Relaxed structures from a DFT study of interstitial F in amorphous Ga-Zn oxide (Ga:Zn = 2:1)

They can include metastable forms and reference structures, such as a clean host or a free molecule. Learned potentials proposed many of the starting structures, and made any amorphous part.

A periodic cell (FGa48O96Zn24, charge -1), relaxed in r2SCAN:
169
Lattice="12.6909 0 0 0 12.6909 0 0 0 12.6909" pbc="T T T"
Ga 10.54 1.986 0.1
Ga 10.298 11.48 0.157
O 11.507 0.32 0.259
O 3.365 6.279 0.25
O 5.422 9.285 0.339
O 8.226 9.87 0.331
Ga 1.845 2.537 0.49
Ga 7.614 0.811 0.553
Ga 7.431 5.422 0.645
O 7.311 7.255 0.631
Zn 1.096 10.444 0.628
Ga 5.229 3.015 0.734
Ga 8.908 8.192 0.726
O 1.297 4.263 0.932
O 8.948 1.954 1.037
O 3.644 11.997 0.996
O 2.655 9.172 1.052
Ga 4.18 10.271 1.248
O 12.359 8.892 1.372
O 11.615 5.805 1.544
O 11.41 2.655 1.619
O 1.442 1.262 1.756
O 10.053 10.744 1.846
Ga 12.382 4.159 1.903
Ga 0.287 7.182 1.907
Zn 5.971 8.122 1.918
O 7.162 12.344 1.938
Ga 3.382 5.762 1.973
O 4.103 4.077 2.125
Ga 8.12 10.738 2.159
O 6.277 2.593 2.33
O 0.589 11.474 2.258
Ga 2.789 0.158 2.441
Ga 12.49 0.51 2.407
O 7.96 5.239 2.382
O 9.671 8.002 2.378
O 1.911 6.682 2.665
Ga 11.102 9.154 2.725
Zn 9.717 2.024 2.817
O 4.653 6.958 2.815
O 7.158 9.298 2.893
O 4.143 1.258 2.95
Zn 3.059 8.384 3.03
O 4.395 9.862 3.026
O 10.733 0.419 3.061
Zn 5.99 0.625 3.222
Ga 7.205 3.84 3.298
Ga 4.158 2.976 3.609
Zn 8.923 6.572 3.561
O 12.587 4.162 3.677
O 12.079 7.557 3.669
Ga 0.964 10.792 4.035
O 2.538 11.907 3.998
O 8.518 2.777 4.074
O 11.583 10.32 4.148
O 8.617 11.022 4.063
O 0.384 1.001 4.211
F 2.454 3.414 4.153
O 1.667 9.081 4.206
Ga 10.301 11.725 4.17
O 10.002 5.318 4.531
Zn 5.268 6.218 4.476
Zn 11.806 5.732 4.61
Ga 7.782 9.446 4.626
Zn 4.169 10.982 4.616
Ga 12.637 2.679 4.703
O 6.657 4.893 4.726
O 5.597 12.415 5.013
O 5.197 2.806 5.079
O 8.437 7.799 5.058
Ga 0.638 7.854 5.077
Ga 9.463 3.794 5.31
O 10.895 2.602 5.459
O 3.628 5.409 5.5
O 0.761 6.101 5.607
Zn 1.622 0.356 5.654
Ga 1.981 4.723 5.888
O 0.836 11.192 5.911
O 6.667 9.917 6.04
O 10.475 12.255 5.957
O 0.933 3.208 6.115
O 5.391 7.292 6.12
Zn 4.817 1.281 6.187
Ga 6.492 3.735 6.245
O 3.732 9.915 6.196
Zn 11.75 10.277 6.317
Ga 6.426 11.707 6.532
O 9.688 9.697 6.647
O 3.094 0.815 6.727
Ga 10.902 1.219 6.654
O 12.686 8.585 6.666
Ga 5.194 8.99 6.712
O 8.405 4.056 6.769
Ga 9.164 7.939 6.751
Ga 4.398 6.023 7.051
O 10.515 6.724 7.138
Zn 2.034 10.191 7.139
O 8.016 12.389 7.082
O 6.479 2.07 7.158
O 12.647 1.078 7.295
Ga 9.509 11.336 7.495
O 5.656 4.776 7.577
O 2.171 4.441 7.801
Zn 9.084 5.417 7.929
Ga 7.901 1.365 8.042
Ga 0.927 2.884 7.962
Ga 11.915 7.606 8.048
O 5.288 11.73 7.95
O 9.759 1.506 8.074
O 11.457 11.121 8.131
O 8.1 7.233 8.155
O 3.362 6.832 8.316
Ga 0.006 12.422 8.543
Zn 3.067 0.557 8.614
O 5.367 8.727 8.579
O 12.011 3.432 8.689
O 1.989 9.194 8.791
O 1.673 11.764 8.838
Ga 1.977 5.816 8.983
O 0.26 6.426 8.996
O 1.927 1.998 9.223
Ga 6.679 7.603 9.271
Ga 3.617 8.512 9.337
O 9.101 11.069 9.318
Ga 6.038 4.414 9.359
Zn 11.01 2.04 9.544
O 11.03 8.398 9.493
O 7.662 3.639 9.646
Zn 11.743 5.032 9.64
O 7.357 0.838 9.727
Ga 5.078 11.417 9.71
O 9.79 5.501 9.773
Zn 10.831 10.306 9.825
O 11.893 0.371 10.077
O 4.834 3.304 10.119
O 5.939 6.115 10.084
Zn 9.443 7.527 10.183
O 4.285 0.357 10.254
Zn 2.952 3.13 10.335
O 3.797 10.277 10.345
Ga 1.93 10.525 10.257
Ga 8.076 12.023 10.445
Zn 5.813 1.702 10.541
O 2.131 4.919 10.635
O 7.637 8.373 10.645
Ga 8.989 4.095 10.76
O 3.561 7.594 10.894
O 6.52 11.063 10.853
O 10.109 2.658 11.146
O 1.19 9.362 11.541
Ga 0.226 0.484 11.583
O 11.944 4.989 11.589
Zn 4.71 6.043 11.605
O 11.179 10.41 11.696
O 1.607 11.968 11.737
O 0.674 2.211 11.845
Ga 6.81 9.52 11.858
Zn 3.426 0.265 11.994
Ga 1.036 5.291 12.048
Zn 12.041 8.645 11.979
O 8.795 12.429 12.125
O 10.214 7.562 12.184
Ga 2.461 7.959 12.308
O 9.021 4.957 12.425
O 6.176 1.611 12.469
O 3.559 2.314 12.56
Ga 10.688 5.815 12.617
O 0.804 7.032 12.636
O 5.926 4.623 12.688

A periodic cell (FGa48O96Zn24, charge -1), relaxed in HSE06:
169
Lattice="12.6909 0 0 0 12.6909 0 0 0 12.6909" pbc="T T T"
O 5.934 4.621 0.02
Ga 10.524 1.979 0.093
Ga 10.307 11.492 0.143
O 11.502 0.332 0.221
O 3.373 6.284 0.256
O 5.429 9.294 0.341
O 8.227 9.861 0.333
Ga 7.618 0.796 0.549
Ga 1.882 2.53 0.508
O 7.32 7.249 0.645
Zn 1.129 10.468 0.614
Ga 7.437 5.419 0.66
Ga 8.908 8.191 0.733
Ga 5.248 3.009 0.755
O 1.299 4.248 0.918
O 8.95 1.928 1.04
O 2.662 9.175 1.045
O 3.641 11.986 1.006
Ga 4.184 10.266 1.252
O 12.365 8.889 1.371
O 11.634 5.801 1.538
O 11.395 2.677 1.586
O 1.443 1.254 1.768
O 10.055 10.753 1.829
Ga 12.39 4.151 1.886
Ga 0.298 7.183 1.899
Zn 5.975 8.129 1.92
O 7.166 12.338 1.934
Ga 3.4 5.772 1.976
O 4.12 4.096 2.157
Ga 8.128 10.738 2.151
O 6.281 2.591 2.346
O 0.588 11.46 2.269
Ga 2.809 0.166 2.444
Ga 12.522 0.491 2.447
O 7.959 5.236 2.394
O 9.677 8.012 2.379
O 1.918 6.683 2.652
Ga 11.108 9.158 2.716
Zn 9.738 2.028 2.807
O 4.659 6.963 2.826
O 7.165 9.307 2.888
O 4.151 1.254 2.983
Zn 3.059 8.383 3.032
O 4.397 9.858 3.022
O 10.761 0.42 3.063
Zn 6.004 0.628 3.228
Ga 7.21 3.838 3.309
Ga 4.157 2.978 3.62
Zn 8.932 6.574 3.571
O 12.58 4.138 3.658
O 12.087 7.557 3.657
Ga 0.976 10.778 4.035
O 2.541 11.9 3.988
O 8.537 2.786 4.065
O 11.583 10.317 4.138
O 8.631 11.017 4.05
O 0.397 1.006 4.228
F 2.455 3.391 4.163
O 1.667 9.071 4.217
Ga 10.308 11.722 4.16
O 10.01 5.319 4.542
Zn 5.256 6.207 4.49
Zn 11.818 5.725 4.563
Ga 7.784 9.452 4.616
Zn 4.176 10.978 4.613
Ga 12.635 2.68 4.711
O 6.65 4.883 4.731
O 5.61 12.405 5.018
O 5.199 2.811 5.085
O 8.428 7.809 5.057
Ga 0.623 7.854 5.076
Ga 9.464 3.797 5.312
O 10.893 2.601 5.461
O 3.619 5.399 5.526
Zn 1.646 0.34 5.643
O 0.757 6.104 5.592
Ga 1.969 4.736 5.909
O 0.842 11.183 5.906
O 10.47 12.252 5.946
O 6.666 9.908 6.03
O 0.924 3.223 6.115
O 5.372 7.285 6.129
Zn 4.826 1.277 6.175
O 3.749 9.914 6.195
Ga 6.49 3.735 6.253
Zn 11.75 10.284 6.317
Ga 6.425 11.689 6.534
Ga 10.888 1.212 6.644
O 3.113 0.783 6.724
O 12.66 8.578 6.658
Ga 5.199 8.982 6.715
O 9.68 9.696 6.653
O 8.402 4.062 6.764
Ga 9.141 7.948 6.752
Ga 4.393 6.02 7.066
O 10.482 6.732 7.14
Zn 2.054 10.194 7.136
O 8.014 12.377 7.072
O 6.486 2.068 7.154
O 12.624 1.083 7.295
Ga 9.507 11.333 7.49
O 5.645 4.767 7.587
O 2.133 4.455 7.817
Ga 0.88 2.885 7.948
Zn 9.069 5.431 7.928
Ga 7.89 1.34 8.033
Ga 11.879 7.611 8.037
O 5.308 11.709 7.96
O 9.744 1.497 8.059
O 8.071 7.236 8.14
O 11.449 11.137 8.127
O 3.352 6.832 8.322
Ga 0 12.43 8.541
Zn 3.053 0.546 8.611
O 5.361 8.714 8.578
O 11.984 3.435 8.693
O 2.004 9.2 8.788
O 1.656 11.761 8.848
Ga 1.944 5.85 8.973
O 0.228 6.438 8.979
O 1.914 2.002 9.169
Ga 6.675 7.603 9.276
Ga 3.621 8.513 9.345
O 9.097 11.087 9.312
Ga 6.027 4.417 9.369
Zn 10.982 2.032 9.536
O 10.997 8.405 9.471
Zn 11.729 5.037 9.644
O 7.345 0.835 9.719
O 7.639 3.648 9.685
Ga 5.079 11.42 9.716
O 9.772 5.503 9.78
Zn 10.815 10.305 9.815
O 11.909 0.39 10.074
O 4.812 3.313 10.123
O 5.928 6.118 10.081
Zn 2.923 3.197 10.201
Zn 9.44 7.523 10.203
O 4.283 0.355 10.255
O 3.798 10.28 10.338
Ga 1.935 10.519 10.256
Ga 8.068 12.027 10.44
Zn 5.803 1.71 10.553
O 2.11 4.949 10.62
O 7.627 8.366 10.652
Ga 8.98 4.102 10.772
O 6.524 11.057 10.849
O 3.567 7.606 10.903
O 10.103 2.668 11.146
O 1.196 9.358 11.536
Ga 0.24 0.493 11.578
O 11.943 4.996 11.592
Zn 4.718 6.05 11.615
O 11.172 10.412 11.686
O 1.605 11.96 11.744
O 0.779 2.19 11.82
Ga 6.815 9.523 11.862
Zn 3.431 0.278 12.007
Ga 1.032 5.288 12.05
Zn 12.044 8.665 12.003
O 8.791 12.419 12.117
O 10.216 7.558 12.196
Ga 2.462 7.957 12.31
O 9.024 4.961 12.435
O 6.207 1.624 12.468
Ga 10.691 5.814 12.624
O 0.814 7.027 12.636
O 3.607 2.266 12.669
